Relaxed structures: P4/nmm NdOCl(001) on P63/mmc MoSe2(0001)

5 cells of NdOCl(001) on 9 of MoSe2(0001), with [110] along [1-100]; the film is strained by +4.5% and +0.6% in the plane and −2.8% along its normal. The learned potential PET-MAD placed the film on the substrate, for up to three pairs of terminations. DFT then relaxed up to 6 Å on each side of the interface, with the rest of the substrate held and the rest of the film rigid, and the same atoms of each slab alone.

The interface (30 Cl, 36 Mo, 30 Nd, 30 O and 72 Se atoms), relaxed in r2SCAN+rVV10:
198
Lattice="0 5.733 0 -14.8948 -2.8665 0 0 0 60.48" pbc="T T F"
Se -13.235 -1.911 7.912
Se -14.89 0.955 7.912
Se -11.58 0.955 7.912
Se -8.27 0.955 7.912
Se -4.96 0.955 7.912
Se -1.65 0.955 7.912
Se -9.925 3.822 7.912
Se -6.615 3.822 7.912
Se -3.305 3.822 7.912
Mo -14.892 -0.956 9.566
Mo -11.582 -0.956 9.566
Mo -8.272 -0.956 9.566
Mo -13.237 1.91 9.566
Mo -9.927 1.91 9.566
Mo -6.617 1.91 9.566
Mo -3.307 1.91 9.566
Mo -4.962 4.777 9.566
Mo -1.652 4.777 9.566
Se -13.237 -1.913 11.215
Se -14.892 0.954 11.215
Se -11.582 0.954 11.215
Se -8.273 0.954 11.215
Se -4.963 0.954 11.215
Se -1.653 0.954 11.215
Se -9.928 3.821 11.215
Se -6.617 3.821 11.215
Se -3.308 3.82 11.215
Se -11.585 -0.955 14.5
Se -8.275 -0.956 14.5
Se -4.965 -0.956 14.5
Se -13.24 1.911 14.5
Se -9.93 1.911 14.5
Se -6.62 1.911 14.5
Se -3.31 1.911 14.5
Se 0 1.911 14.5
Se -1.655 4.777 14.5
Mo -13.24 -1.911 16.159
Mo -9.93 -1.911 16.159
Mo -11.585 0.955 16.159
Mo -8.275 0.955 16.159
Mo -4.965 0.955 16.159
Mo -1.655 0.955 16.159
Mo -6.62 3.822 16.159
Mo -3.31 3.822 16.159
Mo 0 3.822 16.159
Se -11.585 -0.955 17.819
Se -8.275 -0.956 17.819
Se -4.965 -0.956 17.819
Se -13.24 1.911 17.819
Se -9.93 1.911 17.819
Se -6.62 1.911 17.819
Se -3.31 1.911 17.819
Se 0 1.911 17.819
Se -1.655 4.777 17.819
Se -13.24 -1.911 21.063
Se -9.93 -1.911 21.063
Se -11.585 0.955 21.063
Se -8.275 0.955 21.063
Se -4.965 0.955 21.063
Se -1.655 0.955 21.063
Se -6.62 3.822 21.063
Se -3.31 3.822 21.063
Se 0 3.822 21.063
Mo -11.585 -0.955 22.722
Mo -8.275 -0.956 22.722
Mo -4.965 -0.956 22.722
Mo -13.24 1.911 22.722
Mo -9.93 1.911 22.722
Mo -6.62 1.911 22.722
Mo -3.31 1.911 22.722
Mo 0 1.911 22.722
Mo -1.655 4.777 22.722
Se -13.24 -1.911 24.382
Se -9.93 -1.911 24.382
Se -11.585 0.955 24.382
Se -8.275 0.955 24.382
Se -4.965 0.955 24.382
Se -1.655 0.955 24.382
Se -6.62 3.822 24.382
Se -3.31 3.822 24.382
Se 0 3.822 24.382
Se -11.594 -0.958 27.619
Se -8.281 -0.952 27.615
Se -13.243 1.909 27.619
Se -9.939 1.913 27.616
Se -6.623 1.911 27.613
Se -3.318 1.911 27.613
Se -0.003 1.913 27.616
Se -4.97 4.775 27.617
Se -1.66 4.781 27.615
Mo -13.248 -1.915 29.276
Mo -9.936 -1.909 29.271
Mo -11.589 0.951 29.276
Mo -8.279 0.964 29.267
Mo -4.971 0.953 29.273
Mo -1.662 0.963 29.268
Mo -6.627 3.82 29.27
Mo -3.314 3.819 29.27
Mo -0.006 3.824 29.271
Se -11.594 -0.967 30.929
Se -8.281 -0.94 30.921
Se -13.243 1.9 30.93
Se -9.933 1.918 30.926
Se -6.622 1.911 30.927
Se -3.32 1.909 30.928
Se -0.009 1.919 30.927
Se -4.97 4.765 30.923
Se -1.66 4.792 30.921
Cl -13.941 -2.378 34.099
Cl -10.96 0.494 34.099
Cl -5.003 0.523 34.098
Cl -7.986 3.3 34.099
Cl -2.02 3.304 34.099
Nd -13.94 0.473 35.452
Nd -7.981 0.483 35.455
Nd -2.024 0.482 35.454
Nd -10.96 3.339 35.452
Nd -5.003 3.334 35.455
O -12.45 -0.959 36.589
O -9.471 -0.958 36.585
O -6.492 -0.958 36.583
O -12.45 1.908 36.59
O -9.471 1.91 36.596
O -6.492 1.909 36.6
O -3.513 1.909 36.6
O -0.534 1.91 36.595
O -3.513 4.775 36.583
O -0.534 4.776 36.585
Nd -13.939 -2.392 37.718
Nd -10.961 0.474 37.719
Nd -5.002 0.472 37.721
Nd -7.982 3.345 37.721
Nd -2.023 3.345 37.72
Cl -13.939 0.476 39.035
Cl -7.982 0.476 39.035
Cl -2.023 0.476 39.035
Cl -10.96 3.342 39.035
Cl -5.003 3.342 39.035
Cl -13.939 -2.392 40.734
Cl -10.96 0.475 40.734
Cl -5.002 0.475 40.734
Cl -7.981 3.341 40.734
Cl -2.023 3.341 40.734
Nd -13.942 0.476 42.043
Nd -7.984 0.476 42.043
Nd -2.026 0.476 42.043
Nd -10.963 3.342 42.043
Nd -5.005 3.342 42.043
O -12.452 -0.958 43.174
O -9.476 -0.957 43.17
O -6.495 -0.958 43.174
O -12.455 1.91 43.17
O -9.473 1.909 43.174
O -6.497 1.91 43.17
O -3.515 1.909 43.174
O -0.539 1.91 43.17
O -3.518 4.776 43.17
O -0.537 4.775 43.174
Nd -13.941 -2.388 44.3
Nd -10.962 0.479 44.3
Nd -5.004 0.479 44.3
Nd -7.983 3.345 44.3
Nd -2.025 3.345 44.3
Cl -13.939 0.476 45.609
Cl -7.982 0.476 45.609
Cl -2.023 0.476 45.609
Cl -10.96 3.342 45.609
Cl -5.003 3.342 45.609
Cl -13.939 -2.392 47.309
Cl -10.96 0.475 47.309
Cl -5.002 0.475 47.309
Cl -7.981 3.341 47.309
Cl -2.023 3.341 47.309
Nd -13.947 0.476 48.682
Nd -7.989 0.476 48.682
Nd -2.031 0.476 48.682
Nd -10.967 3.343 48.682
Nd -5.01 3.343 48.682
O -12.451 -0.959 49.872
O -9.475 -0.957 49.87
O -6.493 -0.959 49.872
O -12.454 1.909 49.87
O -9.472 1.908 49.872
O -6.496 1.909 49.87
O -3.514 1.908 49.872
O -0.538 1.91 49.87
O -3.517 4.776 49.87
O -0.535 4.774 49.872
Nd -13.943 -2.392 51.066
Nd -10.964 0.474 51.066
Nd -5.006 0.474 51.066
Nd -7.985 3.341 51.066
Nd -2.027 3.341 51.066
Cl -13.944 0.472 52.476
Cl -7.986 0.472 52.476
Cl -2.028 0.472 52.476
Cl -10.965 3.338 52.476
Cl -5.007 3.338 52.476

The strained slab of P4/nmm NdOCl(001) alone (30 Cl, 30 Nd and 30 O atoms), relaxed in r2SCAN+rVV10:
90
Lattice="0 5.733 0 -14.8948 -2.8665 0 0 0 32" pbc="T T F"
Cl -13.941 -2.399 6.877
Cl -10.962 0.467 6.877
Cl -5.004 0.467 6.877
Cl -7.983 3.334 6.877
Cl -2.025 3.334 6.877
Nd -13.94 0.469 8.275
Nd -7.982 0.469 8.275
Nd -2.024 0.469 8.275
Nd -10.961 3.336 8.275
Nd -5.003 3.336 8.275
O -12.451 -0.965 9.41
O -9.472 -0.964 9.41
O -6.493 -0.965 9.41
O -12.451 1.902 9.41
O -9.472 1.902 9.41
O -6.493 1.902 9.41
O -3.514 1.902 9.41
O -0.535 1.902 9.41
O -3.514 4.769 9.41
O -0.535 4.769 9.41
Nd -13.94 -2.398 10.544
Nd -10.961 0.469 10.544
Nd -5.003 0.469 10.544
Nd -7.982 3.335 10.544
Nd -2.024 3.335 10.544
Cl -13.94 0.468 11.862
Cl -7.982 0.468 11.862
Cl -2.024 0.468 11.862
Cl -10.961 3.335 11.862
Cl -5.003 3.335 11.862
Cl -13.94 -2.399 13.562
Cl -10.961 0.468 13.562
Cl -5.003 0.468 13.562
Cl -7.982 3.334 13.562
Cl -2.024 3.334 13.562
Nd -13.942 0.469 14.87
Nd -7.984 0.469 14.87
Nd -2.026 0.469 14.87
Nd -10.963 3.335 14.87
Nd -5.005 3.335 14.87
O -12.453 -0.965 16.001
O -9.476 -0.964 15.998
O -6.495 -0.965 16.001
O -12.455 1.903 15.998
O -9.474 1.902 16.001
O -6.497 1.903 15.998
O -3.516 1.902 16.001
O -0.539 1.903 15.998
O -3.518 4.769 15.998
O -0.537 4.768 16.001
Nd -13.941 -2.395 17.128
Nd -10.962 0.471 17.128
Nd -5.004 0.471 17.128
Nd -7.983 3.338 17.128
Nd -2.025 3.338 17.128
Cl -13.94 0.468 18.437
Cl -7.982 0.468 18.437
Cl -2.024 0.468 18.437
Cl -10.961 3.335 18.437
Cl -5.003 3.335 18.437
Cl -13.94 -2.399 20.137
Cl -10.961 0.468 20.137
Cl -5.003 0.468 20.137
Cl -7.982 3.334 20.137
Cl -2.024 3.334 20.137
Nd -13.947 0.469 21.51
Nd -7.989 0.469 21.51
Nd -2.031 0.469 21.51
Nd -10.968 3.336 21.51
Nd -5.01 3.336 21.51
O -12.451 -0.966 22.699
O -9.476 -0.964 22.698
O -6.493 -0.966 22.699
O -12.455 1.902 22.698
O -9.472 1.9 22.699
O -6.497 1.902 22.698
O -3.514 1.9 22.699
O -0.539 1.902 22.698
O -3.518 4.769 22.698
O -0.535 4.767 22.699
Nd -13.943 -2.399 23.894
Nd -10.964 0.467 23.894
Nd -5.006 0.467 23.894
Nd -7.985 3.334 23.894
Nd -2.027 3.334 23.894
Cl -13.945 0.464 25.304
Cl -7.987 0.464 25.304
Cl -2.029 0.464 25.304
Cl -10.966 3.331 25.304
Cl -5.008 3.331 25.304
